Relaxed surfaces of ZnIn2S4 (I-4)

Miller indices refer to the conventional cell with roughly a = 5.5 Å, c = 11.0 Å. A slab's termination, or an adsorbate's site, needn't be the most stable one. Unless it was free, the lattice is the bulk crystal's, which may come from another functional.

A (101) slab (6 In, 12 S and 3 Zn atoms), relaxed in r2SCAN+rVV10 with the first 7 atoms held:
21
Lattice="5.4567 0 0 -2.7284 6.193 0 0 0 27.9545" pbc="T T F"
S 1.523 5.692 12.069
Zn 2.728 3.789 12.7
S 1.323 1.974 13.152
In 2.728 0.092 13.924
S -1.523 4.454 14.591
In 0 2.587 15.149
S 4.133 0.632 15.886
S 4.284 1.946 7.096
S 1.366 4.472 8.247
Zn 5.175 0.306 8.253
In 2.797 2.528 8.854
S 1.318 0.739 9.816
In -0.017 4.942 10.224
S 4.092 3.046 10.993
S 1.485 3.261 17.04
Zn 2.735 1.407 17.544
S -1.262 5.663 18.049
In 0.012 3.695 18.967
S 3.864 1.93 19.587
In 2.399 6.044 19.58
S 1.363 4.357 20.887

A (103) slab (8 In, 16 S and 4 Zn atoms), relaxed in r2SCAN+rVV10 with the first 12 atoms held:
28
Lattice="5.4567 0 0 -2.7284 9.8947 0 0 0 25.7924" pbc="T T F"
In 2.728 3.991 10.564
S 1.206 5.889 11.003
In 2.728 7.81 11.33
S 1.323 9.827 11.591
Zn 0 1.734 12.097
S 4.251 3.699 12.49
S -1.323 7.308 13.302
In 0 9.372 13.63
S 1.206 1.375 14.069
In 2.728 3.296 14.396
S 1.323 5.313 14.657
Zn 2.728 7.115 15.163
S 4.509 0.633 6.933
S 1.149 6.475 6.989
In 2.394 8.32 7.715
In -0.215 2.213 8.522
S 4.048 4.337 8.486
Zn 0.061 6.182 8.951
S -1.25 8.169 9.369
S 1.464 1.857 10.23
S 1.536 9.111 15.538
S 4.144 2.786 16.331
In 0.059 4.856 16.828
S -1.505 6.812 17.121
In -0.242 8.901 17.25
Zn 2.432 2.673 17.931
S 1.683 0.686 18.627
S 1.474 4.519 18.698

A (121) slab (10 In, 20 S and 5 Zn atoms), relaxed in r2SCAN+rVV10 with the first 13 atoms held:
35
Lattice="6.7674 0 0 -0.1675 10.2626 0 0 0 26.0892" pbc="T T F"
S 3.145 8.73 10.986
S 2.322 2.28 11.584
In 0 1.451 11.768
S 1.105 5.945 11.937
In 5.584 5.113 12.364
S -0.14 9.373 12.566
Zn 4.4 8.776 12.96
S 5.512 2.856 13.37
S 4.522 6.668 13.967
In 2.2 5.839 14.152
S 3.473 0.07 14.321
In 1.016 9.501 14.748
S 2.228 3.498 14.95
S 3.354 7.377 7.13
S 2.252 0.809 7.722
In 1.358 6.501 8.059
Zn 0.364 0.111 8.566
S 0.803 4.3 8.63
S -0.098 8.192 9.13
In 4.384 7.331 9.315
S 5.66 1.558 9.586
In 3.325 0.715 9.845
S 4.367 5.011 10.247
Zn 2.141 4.29 10.427
Zn -0.002 2.845 15.273
S 1.41 7.377 15.999
S 0.148 0.759 16.391
In 4.56 0.052 16.56
S 5.517 3.966 17.012
In 3.037 3.405 17.276
In 6.46 6.131 17.361
Zn 3.036 6.902 17.704
S 4.906 8.025 17.923
S 3.267 1.204 18.262
S 1.855 5.261 18.631

A (102) slab (12 In, 24 S and 6 Zn atoms), relaxed in r2SCAN+rVV10 with the first 14 atoms held:
42
Lattice="5.4567 0 0 0 15.5802 0 0 0 24.3019" pbc="T T F"
S 4.052 6.07 11.064
In 0 0.146 11.206
In 0 4.041 11.206
Zn 0 7.936 11.206
S 4.251 9.94 11.205
S 3.934 2.093 11.263
S 4.133 13.639 11.29
S 1.323 11.949 13.012
S 1.523 0.239 13.152
S 1.405 3.937 13.238
In 2.728 6.024 13.153
S 1.206 7.972 13.21
In 2.728 9.92 13.153
Zn 2.728 13.815 13.153
S 4.565 5.9 6.341
S 4.052 13.615 7.111
S 3.818 2.012 7.18
S 4.105 9.851 7.223
In 5.151 3.879 7.572
In 5.24 7.729 7.641
Zn 5.165 11.889 7.829
S 1.29 0.224 9.11
In 2.82 13.862 9.148
Zn 2.769 2.029 9.186
S 1.487 4.111 9.242
In 2.688 9.905 9.294
S 1.481 7.72 9.373
S 1.258 11.849 9.455
S 4.209 2.22 14.881
In 0.051 0.012 15.14
Zn 5.442 4.153 15.097
S 4.277 6.161 15.088
S 4.11 9.74 15.176
In 0.05 11.857 15.211
S 3.893 13.781 15.181
In 2.42 2.145 16.465
In 2.515 6.361 16.769
Zn 2.424 10.015 16.756
S 1.269 4.233 17.091
S 1.302 0.227 17.231
S 1.377 11.905 17.183
S 1.671 8.196 17.873

A (301) slab (12 In, 24 S and 6 Zn atoms), relaxed in r2SCAN+rVV10 with the first 18 atoms held:
42
Lattice="5.4567 0 0 -2.7284 16.9006 0 0 0 26.64" pbc="T T F"
In 0 16.46 11.018
S -1.405 9.367 11.08
S 1.206 12.158 11.738
Zn 2.728 5.046 11.916
S -1.323 14.803 12.29
In 0 7.79 12.364
S 4.251 0.757 12.555
In 2.728 10.533 12.813
S 1.323 3.44 12.875
S 3.934 6.231 13.533
Zn 2.728 16.02 13.711
S 1.405 8.876 14.085
In 2.728 1.862 14.16
S -1.206 11.731 14.35
In 0 4.606 14.608
S 1.323 14.414 14.67
S 1.206 0.304 15.328
Zn 0 10.093 15.506
S 4.31 1.518 6.976
S 1.467 4.524 7.428
In 2.745 2.659 8.334
Zn 5.156 0.349 8.631
S -1.343 12.531 8.842
S 1.326 15.339 9.271
In 0.315 4.923 9.438
S 1.326 1.268 9.928
S 3.942 3.754 10.425
Zn -0.364 11.305 10.354
In 2.766 13.689 10.438
S 1.49 6.671 10.74
S 4.106 2.948 15.902
In 2.706 12.754 16.01
In -0.368 15.239 16.136
S 1.4 5.846 16.206
S -1.213 8.374 16.527
Zn 3.017 4.576 17.141
S 1.19 11.215 17.186
S -1.493 13.945 17.748
In 2.394 9.156 17.815
In -0.036 6.675 18.151
S 3.935 5.072 19.068
S 1.308 8.082 19.609

A (231) slab (14 In, 28 S and 7 Zn atoms), relaxed in r2SCAN+rVV10 with the first 19 atoms held:
49
Lattice="6.7674 0 0 -2.535 16.3123 0 0 0 24.6802" pbc="T T F"
Zn 2.2 3.993 10.472
S -1.262 11.494 10.546
In 3.216 10.609 10.847
In 0 0.913 11.222
S 2.322 1.76 11.16
S 3.145 8.229 11.512
S 4.26 14.793 11.669
S 1.105 5.334 12.045
Zn 2.032 14.145 11.971
In 5.584 4.449 12.346
In -0.167 11.065 12.721
S 2.155 11.913 12.66
S 5.512 2.069 13.011
S -0.14 8.633 13.168
Zn 4.4 7.985 13.471
S 0.938 15.486 13.545
In -1.351 14.601 13.846
In 2.2 4.905 14.221
S 4.522 5.753 14.159
S 3.751 13.997 6.923
S 2.312 0.157 7.103
S 3.302 7.613 7.561
Zn -2.29 15.958 7.73
In 1.434 6.309 8.223
In 2.055 13.508 8.408
S 0.997 4.056 8.503
S 2.06 10.969 8.672
S 5.732 1.118 9.001
In 3.301 0.562 9.216
Zn 0.127 10.065 9.392
S -0.069 7.87 9.532
In 4.382 7.05 9.662
S 0.691 14.435 10.132
S 4.432 4.636 10.173
S 2.118 2.463 14.667
S -0.914 12.298 14.758
S 3.011 9.14 14.976
Zn -0.098 1.909 15.08
In 0.687 8.16 15.464
In 2.086 14.965 15.728
S -2.404 15.841 15.655
S 1.024 5.93 16.144
In 4.205 10.866 16.078
Zn 0.753 11.535 16.366
In 3.642 1.818 16.472
S 5.638 3.01 16.752
S 2.598 12.616 16.865
S -0.469 9.825 17.116
S 0.692 15.937 17.427

A (100) slab (8 In, 16 S and 4 Zn atoms), relaxed in r2SCAN+rVV10:
28
Lattice="5.4567 0 0 0 11.1193 0 0 0 25.5702" pbc="T T F"
S 1.492 6.776 7.103
S 4.139 9.871 7.071
In 0.022 8.228 8.26
Zn 2.416 5.97 8.919
In 3.062 10.644 9.018
S 1.344 4.152 9.886
S 4.227 1.45 10.015
S 4.034 7.084 10.041
S 1.209 9.632 10.139
Zn 0.035 0.047 11.435
In 2.713 2.799 11.446
In 5.423 5.58 11.39
S 4.052 9.727 12.627
S 1.518 6.998 12.718
S 1.21 1.439 12.853
S 4.133 4.168 12.944
Zn 2.693 5.606 14.135
In 0.016 8.359 14.124
In 2.762 0.021 14.181
S 1.519 4.072 15.432
S 4.151 1.525 15.529
S 3.958 7.01 15.555
S 1.384 9.712 15.685
In 5.123 5.084 16.552
Zn 0.313 0.41 16.651
In 2.707 2.668 17.31
S 1.236 1.217 18.467
S 4.046 4.311 18.5
